Relaxed point defects in LiSiAlTeSe3 (P1)

Each is one defect in a periodic cell, named by the atoms that it adds and removes. Nearby atoms may have rearranged, and its site needn't be the most stable one. Unless it was free, the lattice is the bulk crystal's, which may come from another functional.

Te in place of one Li atom (Al7Li6Se21Si7Te8, charge +3), relaxed in r2SCAN+rVV10:
49
Lattice="-3.2356 -8.6543 5.1997 -9.0604 2.963 5.1916 -5.6817 0.0285 -10.2898" pbc="T T T"
Se -7.101 -4.328 -6.458
Se -10.237 -1.155 -6.34
Se -4.339 -1.156 -6.289
Li -8.787 -2.888 -5.08
Si -5.772 0.164 -5.048
Si -11.481 0.124 -4.917
Te -7.247 -7.162 -3.666
Se -10.485 -4.175 -3.647
Te -13.033 -1.313 -3.61
Se -10.382 1.59 -3.599
Te -7.144 -1.29 -3.547
Al -3.064 0.237 -2.551
Al -9.086 -5.604 -2.34
Al -14.674 0.219 -2.339
Al -8.884 0.224 -2.302
Se -4.292 -1.44 -1.352
Se -10.365 -7.322 -1.278
Se -7.61 -4.069 -1.233
Se -13.443 -4.025 -1.168
Se -10.258 -1.365 -1.123
Si -2.921 -2.749 -0.112
Li -6.022 0.011 -0.062
Si -14.82 -2.678 0.037
Li -11.994 -5.823 0.054
Li -6.064 -5.662 0.084
Si -8.915 -2.725 0.128
Li -12.036 -0.026 0.238
Se -1.521 -1.389 1.274
Se -7.778 -7.046 1.433
Se -7.582 -1.369 1.416
Te -10.295 -4.241 1.563
Te -4.174 -4.091 1.556
Se -13.748 -1.445 1.611
Te -10.191 1.685 1.684
Al -12.088 -2.782 2.748
Al -6.052 -2.639 2.74
Se -4.944 -6.679 3.759
Se -10.668 -1.147 3.834
Se -7.049 1.238 3.767
Se -7.457 -4.229 3.886
Se -10.719 -6.842 4.053
Se -13.437 -4.269 4.076
Li -9.206 -2.796 5.17
Si -6.161 -5.438 5.302
Si -12.021 -5.518 5.358
Te -7.423 -7.122 6.619
Se -10.753 -4.209 6.767
Al -9.086 -5.564 7.836
Te -12.284 -5.746 9.841

Te in place of one Li atom (Al7Li6Se21Si7Te8, charge -1), loosely relaxed in r2SCAN+rVV10:
49
Lattice="-3.2356 -8.6543 5.1997 -9.0604 2.963 5.1916 -5.6817 0.0285 -10.2898" pbc="T T T"
Se -7.127 -4.27 -6.382
Se -4.406 -1.129 -6.444
Se -10.269 -1.461 -6.343
Si -11.666 -0.066 -5.175
Si -5.689 0.182 -5.078
Li -8.835 -3 -4.986
Se -10.431 1.443 -3.888
Se -10.657 -4.177 -3.615
Te -7.082 -1.307 -3.621
Te -13.128 -1.294 -3.535
Te -7.085 -6.777 -3.414
Al -8.895 0.206 -2.509
Al -14.898 0.309 -2.466
Al -9.162 -5.564 -2.423
Al -2.895 0.206 -2.339
Se -7.677 -4.082 -1.298
Se -10.236 -1.371 -1.275
Se -10.345 -7.267 -1.226
Se -4.275 -1.428 -1.214
Se -13.537 -3.843 -1.127
Li -6.117 -5.824 -0.167
Te -16.77 -5.919 -0.128
Li -12.124 -5.739 -0.096
Si -8.934 -2.732 0.026
Li -5.997 0.073 0.009
Li -11.904 0.164 -0.045
Si -2.967 -2.767 0.125
Si -14.77 -2.452 0.169
Se -7.528 -1.51 1.307
Te -4.381 -4.383 1.43
Se -7.627 -7.131 1.456
Te -10.364 -4.188 1.463
Se -1.797 -1.405 1.486
Se -13.461 -1.147 1.505
Te -10.215 1.681 1.546
Al -6.082 -2.88 2.691
Al -12.027 -2.633 2.739
Se -7.319 0.597 3.415
Se -13.365 -4.302 3.864
Se -7.575 -4.306 3.914
Se -10.763 -6.913 3.952
Se -10.668 -1.084 3.959
Se -4.88 -6.914 4.196
Li -9.166 -2.768 5.176
Si -6.282 -5.56 5.336
Si -12.031 -5.521 5.277
Se -10.783 -4.139 6.573
Te -7.719 -6.939 6.871
Al -9.485 -5.41 8.188

Te in place of one Li atom (Al7Li6Se21Si7Te8, charge -3), loosely relaxed in r2SCAN+rVV10:
49
Lattice="-3.2356 -8.6543 5.1997 -9.0604 2.963 5.1916 -5.6817 0.0285 -10.2898" pbc="T T T"
Se -7.683 -1.628 -7.395
Se -6.971 -4.634 -6.27
Se -10.491 -1.057 -6.273
Li -8.724 -2.877 -5.467
Si -5.62 0.222 -4.982
Si -11.817 0.311 -5.045
Se -10.395 -4.192 -3.741
Te -7.277 -1.222 -3.731
Se -10.462 1.612 -3.685
Te -7.281 -7.343 -3.627
Te -13.231 -1.106 -3.551
Al -8.851 -5.598 -2.529
Al -8.954 0.238 -2.446
Al -2.729 0.096 -2.25
Al -14.817 0.239 -1.951
Se -4.458 -1.671 -1.893
Se -7.498 -4.028 -1.286
Se -10.128 -7.103 -1.18
Se -13.393 -4.205 -1.216
Se -10.239 -1.412 -1.242
Se -13.278 1.744 -0.886
Li -5.878 -0.108 -0.383
Si -3.06 -2.536 -0.314
Li -11.957 -5.859 0.046
Li -6.027 -5.747 0.045
Si -8.817 -2.688 0.031
Te -1.582 -0.603 0.034
Si -14.783 -3.025 0.185
Li -11.884 -0.018 0.288
Te -4.265 -4.041 1.348
Se -7.524 -1.292 1.309
Te -10.202 -4.205 1.47
Se -13.572 -1.55 1.46
Te -10.07 1.648 1.463
Se -7.536 -7.151 1.577
Al -11.973 -2.742 2.734
Al -6.05 -2.638 2.67
Se -4.695 -6.425 3.566
Se -10.677 -1.12 3.84
Se -10.702 -6.888 3.857
Se -13.347 -4.288 3.927
Se -7.355 1.567 3.852
Se -7.444 -4.107 3.964
Si -6.006 -5.491 5.116
Si -11.968 -5.553 5.227
Li -9.187 -2.664 5.189
Te -7.451 -7.109 6.479
Se -10.682 -4.198 6.556
Al -9.175 -5.644 7.788

Te in place of one Li atom (Al7Li6Se21Si7Te8, charge +2, atomic moments summing to 0.6 μB), loosely relaxed in r2SCAN+rVV10:
49
Lattice="-3.2356 -8.6543 5.1997 -9.0604 2.963 5.1916 -5.6817 0.0285 -10.2898" pbc="T T T"
Se -7.124 -4.384 -6.427
Se -10.258 -1.19 -6.333
Se -4.387 -1.202 -6.295
Li -8.793 -2.913 -5.101
Si -5.766 0.147 -5.044
Si -11.515 0.103 -4.932
Te -7.228 -7.171 -3.631
Se -10.491 -4.18 -3.643
Te -13.059 -1.301 -3.578
Te -7.138 -1.324 -3.559
Se -10.385 1.563 -3.622
Al -3.044 0.224 -2.495
Al -9.091 -5.621 -2.351
Al -14.795 0.219 -2.363
Al -8.887 0.193 -2.334
Se -4.258 -1.44 -1.288
Se -10.367 -7.307 -1.243
Se -7.619 -4.09 -1.235
Se -13.478 -4.047 -1.153
Se -10.251 -1.376 -1.124
Li -6.004 0.009 -0.054
Li -6.076 -5.715 0.039
Si -2.896 -2.727 0.025
Li -12.005 -5.806 0.063
Si -14.819 -2.681 0.079
Si -8.903 -2.729 0.131
Li -12.001 0.017 0.232
Se -7.754 -7.082 1.438
Se -7.571 -1.377 1.416
Te -4.268 -4.187 1.5
Se -1.64 -1.418 1.459
Te -10.299 -4.226 1.566
Se -13.699 -1.396 1.579
Te -10.139 1.734 1.694
Al -6.046 -2.686 2.726
Al -12.058 -2.715 2.757
Se -4.969 -6.647 3.761
Se -7.067 1.232 3.761
Se -7.475 -4.225 3.909
Se -10.667 -1.092 3.879
Se -10.731 -6.879 4.024
Se -13.411 -4.27 4.001
Li -9.145 -2.717 5.111
Si -11.999 -5.497 5.311
Si -6.182 -5.446 5.318
Se -10.656 -4.169 6.601
Te -7.425 -7.119 6.654
Al -9.125 -5.569 7.825
Te -12.132 -5.543 9.719

Te in place of one Li atom (Al7Li6Se21Si7Te8, charge -2, atomic moments summing to 0.5 μB), loosely relaxed in r2SCAN+rVV10:
49
Lattice="-3.2356 -8.6543 5.1997 -9.0604 2.963 5.1916 -5.6817 0.0285 -10.2898" pbc="T T T"
Se -7.61 -1.54 -7.469
Se -6.984 -4.559 -6.314
Se -10.487 -1.061 -6.318
Li -8.795 -2.893 -5.479
Si -11.788 0.312 -5.065
Si -5.614 0.243 -5.009
Se -10.384 -4.169 -3.761
Te -7.268 -1.223 -3.783
Te -7.294 -7.295 -3.67
Se -10.449 1.603 -3.698
Te -13.221 -1.119 -3.602
Al -8.832 -5.554 -2.528
Al -8.953 0.22 -2.455
Al -2.776 0.153 -2.274
Al -14.737 0.249 -1.994
Se -4.452 -1.58 -1.797
Se -7.48 -3.984 -1.29
Se -10.113 -7.062 -1.188
Se -13.402 -4.147 -1.228
Se -10.257 -1.406 -1.238
Se -13.248 1.774 -0.905
Si -3.064 -2.629 -0.32
Li -5.905 -0.063 -0.273
Li -11.974 -5.831 0.028
Li -6.038 -5.74 0.022
Si -8.843 -2.692 0.032
Si -14.805 -2.962 0.156
Te -1.488 -0.808 0.206
Li -11.873 -0.005 0.308
Se -7.559 -1.308 1.333
Te -4.271 -4.071 1.375
Te -10.207 -4.231 1.479
Se -13.582 -1.539 1.464
Se -7.568 -7.117 1.565
Te -10.085 1.657 1.558
Al -12.021 -2.813 2.709
Al -6.072 -2.648 2.664
Se -4.695 -6.541 3.633
Se -10.722 -1.174 3.79
Se -7.32 1.566 3.83
Se -10.726 -6.916 3.898
Se -13.385 -4.332 3.95
Se -7.437 -4.154 3.941
Si -6 -5.493 5.133
Li -9.188 -2.691 5.145
Si -11.986 -5.564 5.263
Te -7.401 -7.103 6.514
Se -10.66 -4.212 6.548
Al -9.146 -5.634 7.793

Te in place of one Al atom (Al6Li7Se21Si7Te8, charge +3), relaxed in r2SCAN+rVV10:
49
Lattice="-3.2356 -8.6543 5.1997 -9.0604 2.963 5.1916 -5.6817 0.0285 -10.2898" pbc="T T T"
Se -7.186 -4.359 -6.469
Se -4.488 -1.101 -6.493
Se -10.343 -1.108 -6.39
Li -8.883 -2.856 -5.213
Si -11.665 0.218 -5.07
Si -5.762 0.175 -5.068
Se -10.391 -4.22 -3.69
Te -7.111 -1.394 -3.687
Se -10.366 1.499 -3.671
Te -13.107 -1.239 -3.612
Te -6.965 -7.015 -3.465
Al -8.824 0.11 -2.452
Al -14.925 0.256 -2.459
Al -8.905 -5.57 -2.375
Al -3.075 0.263 -2.283
Se -10.129 -1.546 -1.286
Se -10.287 -7.152 -1.201
Se -13.459 -3.915 -1.172
Se -4.396 -1.429 -1.234
Se -7.353 1.605 -1.202
Se -7.492 -4.096 -1.083
Li -12.068 -0.113 -0.719
Li -12.097 -5.779 -0.012
Li -6.062 -5.884 0.114
Si -8.765 -2.669 0.131
Si -14.86 -2.603 0.061
Si -2.98 -2.584 0.108
Li -17.858 -5.573 0.182
Li -5.946 0.008 0.198
Se -13.564 -0.989 1.167
Te -10.579 1.651 1.288
Se -1.642 -1.294 1.402
Se -7.784 -7.108 1.525
Te -4.235 -4.251 1.467
Te -10.295 -4.158 1.603
Se -7.615 -1.348 1.571
Al -6.019 -2.737 2.743
Te -12.188 -2.477 2.786
Se -10.554 -0.738 3.815
Se -7.343 -4.359 3.912
Se -7.318 1.541 3.924
Se -4.713 -6.966 3.951
Se -13.785 -5.18 4.55
Li -9.076 -2.889 5.114
Si -6.002 -5.602 5.294
Si -11.782 -5.791 5.419
Se -10.769 -4.238 6.68
Te -7.409 -7.055 6.765
Al -9.151 -5.542 7.956

Te in place of one Al atom (Al6Li7Se21Si7Te8, charge +1), loosely relaxed in r2SCAN+rVV10:
49
Lattice="-3.2356 -8.6543 5.1997 -9.0604 2.963 5.1916 -5.6817 0.0285 -10.2898" pbc="T T T"
Se -7.194 -4.312 -6.535
Se -10.356 -1.138 -6.387
Se -4.396 -1.093 -6.421
Li -8.87 -2.864 -5.193
Si -11.668 0.203 -5.066
Si -5.709 0.192 -5.058
Se -10.464 -4.221 -3.697
Te -7.11 -1.341 -3.661
Se -10.36 1.513 -3.719
Te -7.163 -7.046 -3.628
Te -13.049 -1.23 -3.55
Al -8.962 -5.577 -2.414
Al -8.857 0.147 -2.433
Al -2.913 0.141 -2.429
Al -14.846 0.303 -2.41
Se -10.21 -1.481 -1.257
Se -4.208 -1.515 -1.25
Se -10.29 -7.148 -1.164
Se -13.563 -3.969 -1.238
Se -7.461 1.662 -1.199
Se -7.56 -4.084 -1.136
Li -11.895 0.129 -0.167
Li -6.047 -5.883 0.013
Li -12.125 -5.729 -0.038
Si -14.93 -2.62 0.003
Li -5.945 -0.04 0.004
Si -8.836 -2.667 0.114
Si -2.81 -2.651 0.16
Se -13.69 -1.115 1.206
Se -7.684 -7.14 1.522
Te -4.29 -4.216 1.455
Se -7.602 -1.351 1.498
Se -1.638 -1.257 1.528
Te -10.309 -4.197 1.562
Te -10.253 1.504 1.601
Al -6.056 -2.736 2.722
Te -12.148 -2.523 2.963
Se -4.749 -6.947 3.935
Se -7.405 -4.323 3.921
Se -7.342 1.468 3.913
Se -13.582 -4.692 4.003
Se -10.286 -0.882 4.177
Li -9.066 2.96 5.161
Si -12.062 -5.732 5.335
Si -6.059 -5.609 5.256
Li -9.071 -2.913 5.311
Se -10.83 -4.282 6.614
Te -7.474 -7.08 6.702
Al -9.262 -5.593 7.887

Te in place of one Al atom (Al6Li7Se21Si7Te8, charge +2, atomic moments summing to 0.6 μB), relaxed in r2SCAN+rVV10:
49
Lattice="-3.2356 -8.6543 5.1997 -9.0604 2.963 5.1916 -5.6817 0.0285 -10.2898" pbc="T T T"
Se -7.185 -4.294 -6.473
Se -10.364 -1.125 -6.383
Se -4.39 -1.107 -6.406
Li -8.898 -2.852 -5.162
Si -11.684 0.207 -5.072
Si -5.713 0.182 -5.046
Se -10.473 -4.228 -3.683
Te -7.114 -1.347 -3.65
Se -10.4 1.516 -3.693
Te -7.136 -7.063 -3.59
Te -13.125 -1.229 -3.608
Al -8.966 -5.588 -2.41
Al -8.865 0.151 -2.437
Al -2.933 0.19 -2.399
Al -14.863 0.314 -2.398
Se -10.214 -1.494 -1.282
Se -4.22 -1.508 -1.276
Se -10.289 -7.176 -1.172
Se -13.526 -3.953 -1.222
Se -7.43 1.664 -1.219
Se -7.561 -4.091 -1.132
Li -11.934 0.051 -0.224
Li -12.134 -5.771 -0.039
Si -14.923 -2.649 0.024
Li -5.946 -0.049 0.001
Li -6.063 -5.851 0.068
Li -17.955 -5.637 0.091
Si -8.83 -2.66 0.098
Si -2.843 -2.626 0.157
Se -13.696 -1.122 1.257
Se -7.707 -7.125 1.53
Te -10.298 -4.21 1.545
Te -4.25 -4.218 1.478
Se -7.602 -1.35 1.49
Se -1.635 -1.253 1.503
Te -10.321 1.555 1.484
Al -6.049 -2.732 2.724
Te -12.138 -2.559 2.895
Se -4.72 -6.939 3.935
Se -7.389 -4.345 3.896
Se -7.347 1.491 3.904
Se -13.547 -4.672 4.111
Se -10.343 -0.88 4.108
Li -9.083 -2.958 5.231
Si -6.051 -5.612 5.26
Si -11.95 -5.715 5.354
Te -7.464 -7.091 6.701
Se -10.79 -4.256 6.651
Al -9.218 -5.588 7.905

Te in place of one Si atom (Al7Li7Se21Si6Te8, charge +2), loosely relaxed in r2SCAN+rVV10:
49
Lattice="-3.2356 -8.6543 5.1997 -9.0604 2.963 5.1916 -5.6817 0.0285 -10.2898" pbc="T T T"
Se -7.792 -4.154 -6.983
Se -4.624 -1.13 -6.434
Se -10.35 -1.048 -6.229
Li -8.94 -2.795 -5.082
Si -5.865 0.187 -4.994
Si -11.731 0.241 -4.932
Se -10.385 -4.339 -3.673
Te -7.145 -1.394 -3.559
Te -13.201 -1.21 -3.484
Se -10.457 1.535 -3.543
Te -7.192 -7.429 -3.256
Al -2.895 0.148 -2.556
Al -15.103 0.37 -2.598
Al -8.909 0.128 -2.359
Al -9.005 -5.71 -2.253
Se -4.22 -1.537 -1.416
Se -13.45 -4.158 -1.223
Se -10.199 -1.538 -1.211
Se -10.474 -7.195 -1.082
Se -7.519 -4.152 -1.144
Li -5.938 0.007 -0.162
Li -11.95 0.053 -0.181
Si -2.718 -2.556 -0.069
Li -6.079 -5.931 0.078
Si -8.811 -2.744 0.144
Te -14.96 -2.623 0.178
Li -12.056 -5.713 0.297
Se -1.578 -1.08 1.191
Se -7.459 -1.363 1.383
Te -10.232 1.58 1.425
Se -7.749 -7.156 1.509
Te -10.203 -4.172 1.646
Te -4.075 -4 1.568
Se -13.435 -1.197 1.661
Al -11.884 -2.623 2.86
Al -6.041 -2.596 2.858
Se -4.742 -6.897 3.796
Se -10.722 -6.925 3.928
Se -7.333 -4.302 3.914
Se -7.353 1.415 3.913
Se -13.285 -4.183 4.019
Se -10.461 -1.057 3.989
Si -6.016 -5.637 5.234
Li -9.081 -2.908 5.216
Si -11.993 -5.59 5.277
Te -7.435 -7.155 6.638
Se -10.704 -4.288 6.646
Al -9.225 -5.715 7.863
Li -12.179 -5.55 10.15

Li in place of one Se atom (Al7Li8Se20Si7Te7, charge +1), loosely relaxed in r2SCAN+rVV10:
49
Lattice="-3.2356 -8.6543 5.1997 -9.0604 2.963 5.1916 -5.6817 0.0285 -10.2898" pbc="T T T"
Se -7.138 -4.266 -6.495
Se -10.232 -1.063 -6.381
Se -4.357 -1.19 -6.328
Li -8.868 -2.902 -5.159
Si -11.608 0.24 -5.078
Si -5.674 0.022 -4.907
Se -10.402 -4.278 -3.652
Te -13.066 -1.269 -3.717
Te -7.139 -7.078 -3.593
Se -10.399 1.556 -3.649
Te -7.213 -1.43 -3.52
Al -14.782 0.28 -2.482
Al -8.998 -5.727 -2.335
Al -8.945 0.171 -2.341
Al -2.742 -0.152 -2.111
Li -5.718 -3.074 -1.758
Se -13.497 -3.927 -1.155
Se -10.259 -1.514 -1.219
Se -10.268 -7.297 -1.001
Se -7.706 -4.32 -0.847
Si -2.666 -2.115 -0.343
Li -11.866 0.081 0.017
Li -12.021 -5.694 0.132
Si -14.906 -2.595 0.087
Si -8.96 -2.701 0.245
Li -6.279 0.363 0.248
Li -6.04 -5.969 0.641
Te -4.385 -3.564 0.85
Se -1.385 -1.193 1.331
Se -13.532 -1.27 1.433
Se -7.703 -1.281 1.522
Te -10.092 1.586 1.526
Te -10.348 -4.145 1.733
Se -7.685 -7.517 1.886
Al -5.976 -2.523 2.634
Al -12.1 -2.583 2.872
Se -4.624 -6.908 3.775
Se -7.18 -4.285 3.759
Se -10.637 -0.94 3.807
Se -7.202 1.5 3.804
Se -10.81 -6.835 3.935
Se -13.47 -4.144 4.104
Li -9.09 -2.805 4.896
Si -5.909 -5.593 5.152
Si -12.053 -5.46 5.313
Se -10.623 -4.151 6.539
Te -7.344 -7.07 6.596
Al -9.111 -5.518 7.828
Li -12.103 -5.597 10.203

Li in place of one Se atom (Al7Li8Se20Si7Te7, charge +3), loosely relaxed in r2SCAN+rVV10:
49
Lattice="-3.2356 -8.6543 5.1997 -9.0604 2.963 5.1916 -5.6817 0.0285 -10.2898" pbc="T T T"
Se -7.047 -4.256 -6.358
Se -10.278 -1.117 -6.39
Li -8.821 -2.834 -5.1
Si -5.647 0.189 -5.062
Si -11.591 0.223 -5.039
Se -10.502 -4.117 -3.655
Se -10.348 1.578 -3.683
Te -13.022 -1.265 -3.631
Te -7.076 -1.259 -3.58
Te -7.18 -7.066 -3.55
Al -9.071 -5.599 -2.472
Al -8.889 0.226 -2.349
Al -14.652 0.252 -2.299
Li -5.602 -2.889 -1.906
Se -10.286 -7.283 -1.23
Se -10.278 -1.375 -1.213
Se -7.76 -4.051 -1.146
Se -13.458 -3.933 -1.134
Se -13.311 1.851 -1.123
Li -6.429 -6.107 -0.501
Li -12.014 -5.762 -0.002
Li -11.874 0.116 0.085
Si -14.829 -2.651 0.163
Si -9.02 -2.651 0.191
Si -2.497 -3.196 0.527
Li -6.274 0.333 0.456
Te -4.785 -3.811 0.823
Se -7.725 -6.993 1.516
Se -13.44 -1.344 1.525
Te -10.312 -4.256 1.592
Se -1.608 -1.456 1.573
Se -7.793 -1.298 1.575
Te -10.21 1.668 1.688
Al -5.671 -7.817 2.252
Al -12.018 -2.78 2.845
Al -6.147 -2.559 2.788
Se -7.371 -4.327 3.816
Se -4.495 -6.664 3.915
Se -7.215 1.477 3.874
Se -10.681 -6.897 4.02
Se -10.546 -1.165 3.989
Se -13.342 -4.339 4.089
Li -9.035 2.893 5.065
Si -5.997 -5.484 5.211
Li -9.017 -2.952 5.185
Si -11.941 -5.591 5.388
Te -7.316 -7.07 6.641
Se -10.668 -4.218 6.688
Al -9.087 -5.559 7.929

Li in place of one Se atom (Al7Li8Se20Si7Te7, charge -1), relaxed in r2SCAN+rVV10:
49
Lattice="-3.2356 -8.6543 5.1997 -9.0604 2.963 5.1916 -5.6817 0.0285 -10.2898" pbc="T T T"
Se -7.268 -4.431 -6.668
Se -10.388 -1.143 -6.37
Li -8.873 -2.962 -5.343
Si -5.686 0.125 -5.118
Si -11.681 0.208 -5.027
Se -10.429 -4.255 -3.734
Te -7.186 -1.362 -3.748
Se -10.34 1.543 -3.733
Te -7.052 -6.94 -3.635
Te -13.061 -1.266 -3.557
Li -5.332 -3.588 -2.803
Al -8.923 -5.635 -2.457
Al -2.855 0.083 -2.531
Al -14.955 0.206 -2.444
Al -8.891 0.159 -2.42
Se -4.194 -1.53 -1.305
Se -7.435 1.661 -1.268
Se -10.269 -7.202 -1.207
Se -7.547 -4.11 -1.181
Se -10.205 -1.465 -1.242
Se -13.531 -3.937 -1.137
Se -13.483 1.628 -1.149
Li -6.011 -5.976 -0.151
Li -5.907 0.002 -0.045
Li -17.901 -5.627 0.144
Li -11.977 -5.585 0.074
Si -2.81 -2.758 0.113
Si -8.84 -2.694 0.126
Si -14.738 -2.248 0.094
Li -12.23 -0.439 0.198
Se -7.64 -7.201 1.441
Te -4.388 -4.222 1.415
Se -7.531 -1.323 1.411
Te -10.253 1.5 1.409
Se -1.667 -1.302 1.455
Te -10.26 -4.048 1.627
Al -6.08 -2.721 2.703
Al -12.091 -2.281 2.674
Se -4.754 -7.011 3.928
Se -7.404 -4.359 3.889
Se -13.196 -4.252 3.87
Se -7.327 1.471 3.924
Se -10.456 -1.104 4.159
Si -12.014 -5.629 5.23
Si -6.051 -5.629 5.235
Li -9.118 -2.947 5.273
Se -10.771 -4.317 6.649
Te -7.474 -7.075 6.702
Al -9.2 -5.539 7.988

Li in place of one Se atom (Al7Li8Se20Si7Te7, charge -3), loosely relaxed in r2SCAN+rVV10:
49
Lattice="-3.2356 -8.6543 5.1997 -9.0604 2.963 5.1916 -5.6817 0.0285 -10.2898" pbc="T T T"
Se -7.422 -1.199 -8.613
Se -7.086 -4.287 -6.43
Se -10.462 -1.138 -6.37
Li -8.86 -2.847 -5.286
Si -5.567 0.182 -5.086
Si -11.711 0.272 -5.073
Te -13.442 -1.16 -3.962
Te -7.163 -7.036 -3.686
Se -10.408 -4.218 -3.713
Te -7.096 -1.285 -3.747
Se -10.365 1.548 -3.713
Al -8.845 -5.527 -2.429
Al -8.763 0.247 -2.445
Al -14.895 0.386 -2.394
Al -3.021 -0.124 -2.233
Se -7.437 -3.988 -1.251
Se -10.136 -1.37 -1.303
Se -10.123 -7.139 -1.197
Se -13.5 -3.877 -1.206
Se -13.328 1.779 -1.206
Se -7.53 1.716 -1.087
Se -4.489 -1.405 -0.896
Li -12.119 -5.773 -0.154
Li -5.823 -5.821 -0.092
Si -2.763 -2.789 0.022
Li -0.136 -0.077 0.049
Si -8.861 -2.749 0.058
Li -11.79 0.121 0.141
Si -14.766 -2.524 0.151
Li -6.089 0.123 0.269
Te -10.43 -4.167 1.292
Se -13.495 -1.184 1.438
Se -7.434 -7.25 1.453
Te -4.354 -4.209 1.613
Se -7.697 -1.43 1.553
Te -10.385 1.057 2.275
Al -6.134 -2.814 2.748
Al -11.71 -2.218 2.938
Se -13.173 -4.073 3.643
Se -7.265 1.648 3.905
Se -4.842 -7.059 3.991
Li -10.105 -4.416 4.042
Se -7.46 -4.294 4.092
Li -9.75 -0.853 4.135
Si -6.063 -5.632 5.286
Si -12.468 -5.544 5.377
Se -10.772 -4.134 6.493
Te -7.477 -6.969 6.857
Al -9.283 -5.339 7.831

Li in place of one Se atom (Al7Li8Se20Si7Te7, charge +2, atomic moments summing to 0.6 μB), relaxed in r2SCAN+rVV10:
49
Lattice="-3.2356 -8.6543 5.1997 -9.0604 2.963 5.1916 -5.6817 0.0285 -10.2898" pbc="T T T"
Se -7.075 -1.111 -8.897
Se -7.133 -4.272 -6.477
Se -10.24 -1.034 -6.391
Se -4.354 -1.163 -6.328
Li -8.881 -2.893 -5.169
Si -11.656 0.227 -5.097
Si -5.694 0.021 -4.896
Te -13.145 -1.28 -3.765
Se -10.391 -4.266 -3.644
Se -10.455 1.54 -3.649
Te -7.103 -7.075 -3.546
Te -7.215 -1.444 -3.518
Al -14.795 0.289 -2.459
Al -8.978 0.139 -2.378
Al -8.991 -5.722 -2.323
Al -2.791 -0.084 -2.015
Li -5.709 -3.087 -1.743
Se -10.262 -1.559 -1.241
Se -13.474 -3.921 -1.142
Se -10.273 -7.279 -0.979
Se -7.701 -4.322 -0.823
Si -2.666 -2.04 -0.283
Li -11.952 -0.036 -0.116
Li -17.76 -5.541 -0.016
Si -14.899 -2.604 0.1
Li -12.039 -5.705 0.166
Li -6.189 0.278 0.161
Si -8.957 -2.707 0.251
Li -6.04 -5.964 0.674
Te -4.363 -3.55 0.821
Te -10.301 1.582 1.435
Se -13.53 -1.266 1.453
Se -7.697 -1.263 1.504
Te -10.323 -4.139 1.788
Se -7.698 -7.512 1.9
Al -5.964 -2.506 2.627
Al -12.076 -2.559 2.874
Se -7.129 -4.314 3.714
Se -10.596 -0.786 3.745
Se -4.577 -6.908 3.787
Se -7.229 1.538 3.788
Se -10.814 -6.898 3.938
Se -13.42 -4.157 4.153
Li -9.074 -2.916 4.783
Si -5.874 -5.588 5.159
Si -11.974 -5.495 5.32
Se -10.608 -4.156 6.55
Te -7.33 -7.069 6.582
Al -9.078 -5.514 7.837

Li in place of one Se atom (Al7Li8Se20Si7Te7, charge -2, atomic moments summing to 0.5 μB), loosely relaxed in r2SCAN+rVV10:
49
Lattice="-3.2356 -8.6543 5.1997 -9.0604 2.963 5.1916 -5.6817 0.0285 -10.2898" pbc="T T T"
Li -5.747 -0.039 -10.176
Se -7.158 -4.37 -6.496
Se -4.427 -1.166 -6.399
Se -10.36 -1.035 -6.37
Li -8.842 -2.861 -5.275
Si -11.706 0.32 -5.096
Si -5.707 0.15 -5.015
Te -13.377 -1.178 -3.991
Se -10.359 -4.305 -3.76
Te -7.204 -7.095 -3.595
Te -7.211 -1.298 -3.635
Se -10.482 1.599 -3.634
Al -8.922 0.241 -2.398
Al -14.946 0.321 -2.441
Al -8.91 -5.579 -2.338
Al -2.98 -0.268 -2.324
Se -10.211 -1.486 -1.313
Se -7.558 -4.059 -1.05
Se -13.472 -3.912 -1.117
Se -10.272 -7.067 -1.025
Se -4.438 -1.564 -0.994
Se -7.772 1.709 -0.975
Si -2.817 -3.08 -0.153
Li -12.064 -0.07 -0.075
Li -5.97 -5.851 0.064
Si -14.895 -2.597 0.136
Li -6.039 0.124 0.057
Si -8.889 -2.656 0.178
Li -12.052 -5.547 0.297
Se -13.812 -1.091 1.398
Se -7.514 -7.343 1.528
Se -1.737 -1.373 1.492
Se -7.555 -1.333 1.536
Te -4.287 -4.29 1.581
Te -10.532 -3.684 1.745
Te -10.541 0.835 1.91
Al -5.948 -2.719 2.684
Al -12.131 -1.803 3.034
Se -13.224 -3.931 3.823
Se -7.248 1.707 3.827
Se -4.742 -7.203 3.884
Li -9.231 -0.411 3.921
Li -9.578 -4.952 3.969
Se -7.205 -4.275 4.006
Si -5.926 -5.735 5.19
Si -12.34 -5.232 5.607
Se -10.339 -3.984 6.224
Te -7.422 -7.041 6.708
Al -9.135 -5.33 7.737

Li in place of one Te atom (Al7Li8Se21Si7Te6, charge +1), relaxed in r2SCAN+rVV10:
49
Lattice="-3.2356 -8.6543 5.1997 -9.0604 2.963 5.1916 -5.6817 0.0285 -10.2898" pbc="T T T"
Se -10.48 -1.18 -6.496
Se -7.245 -4.228 -6.4
Li -8.878 -2.66 -5.27
Si -5.456 0.308 -5.284
Si -11.722 0.068 -5.065
Si -6.433 -5.323 -4.553
Se -10.115 1.393 -4.04
Te -6.961 -1.14 -3.885
Se -10.361 -4.09 -3.709
Te -13.111 -1.377 -3.522
Al -8.426 -5.298 -2.862
Al -8.693 0.217 -2.469
Al -14.853 0.223 -2.412
Al -2.942 0.239 -2.392
Se -9.671 -7.08 -1.724
Se -7.373 -3.79 -1.308
Se -10.135 -1.316 -1.337
Se -13.281 1.736 -1.326
Se -4.317 -1.309 -1.154
Li -11.803 -5.813 -0.721
Li -6.032 -5.629 -0.104
Se -14.523 -4.308 -0.124
Li -0.216 -0.187 -0.116
Si -8.882 -2.679 0.01
Li -11.988 -0.065 0.02
Si -3.001 -2.739 0.075
Li -5.967 0.123 0.309
Te -10.433 -4.204 1.267
Se -7.545 -7.026 1.383
Te -4.385 -4.248 1.509
Se -7.729 -1.386 1.5
Se -1.69 -1.435 1.454
Se -13.697 -1.226 1.613
Te -10.293 1.622 1.571
Li -14.897 -5.556 2.181
Al -12.094 -2.664 2.639
Al -6.205 -2.796 2.689
Se -13.404 -4.26 3.923
Se -10.742 -1.118 3.923
Se -10.673 -6.848 4.039
Se -7.509 -4.36 3.971
Se -7.509 1.269 3.954
Se -4.804 -6.891 4.101
Li -9.245 -2.838 5.187
Si -12.092 -5.585 5.323
Si -6.088 -5.471 5.375
Se -10.915 -4.168 6.708
Te -7.491 -6.784 7.047
Al -9.557 -5.521 8.161
